Sc3C2F (P-3m1)

Sc3C2F was built from Sc3C2Cl (P-3m1; itself a randomly generated crystal) by replacing Cl by F.

How was it computed?
We optimised the atoms and lattice with plane-wave r2SCAN in VASP, keeping the symmetry. We then ran G0W0@PBE (ABINIT) on the result. For comparison we relaxed it with PBEsol (VASP).

Computing times, on virtual CPUs of a shared Intel Xeon server
Method | k-points | One run
r2SCAN (VASP) | 9×9×3 | not given
PBEsol (VASP) | 9×9×3 | not given
TASK (GPAW) | 9×9×3 | 2.2 min on 2 CPUs
HSE06 (Quantum ESPRESSO) | 5×5×2 | not given
G0W0@PBE (ABINIT) | 4×4×1 | not given
One run is the wall time to compute the 6-atom cell from scratch, at fixed geometry with those k-points, plus any analysis of its bands, orbitals and charges, which differs between methods.

The G0W0@PBE gap is rough, as its k-mesh is coarse. The formation energy's elemental references include diamond-cubic C.

Where are the atoms?
data_Sc3C2F
_symmetry_space_group_name_H-M 'P-3m1'
_symmetry_Int_Tables_number 164
_cell_length_a 3.337
_cell_length_b 3.337
_cell_length_c 8.231
_cell_angle_alpha 90
_cell_angle_beta 90
_cell_angle_gamma 120
loop_
_atom_site_label
_atom_site_fract_x
_atom_site_fract_y
_atom_site_fract_z
C1 0.3333 0.6667 0.3233
F1 0 0 0
Sc1 0 0 0.5
Sc2 0.6667 0.3333 0.1971

What is known of its stability?
At 0 K, r2SCAN finds no imaginary vibration at the zone centre, though the machine-learned potential SevenNet-0 finds it unstable against strain.

What does the calculation predict?
Property | r2SCAN | G0W0@PBE | PBEsol
Band gap (eV) | 0.72 | 0.81 | 0.33
Formation energy (eV/atom) | −1.557 | n/a | −1.360
Volume per atom (Å³) | 13.23 | n/a | 12.89
Bulk modulus (GPa) | n/a | n/a | 118

In r2SCAN the gap is nearly direct; the valence edge is mainly Sc d and C p; the conduction edge is mainly Sc d. The hybrid HSE06 in the program Quantum ESPRESSO disagrees on the band gap, giving 1.20 eV. TASK in the program GPAW disagrees on the band gap, giving 1.07 eV.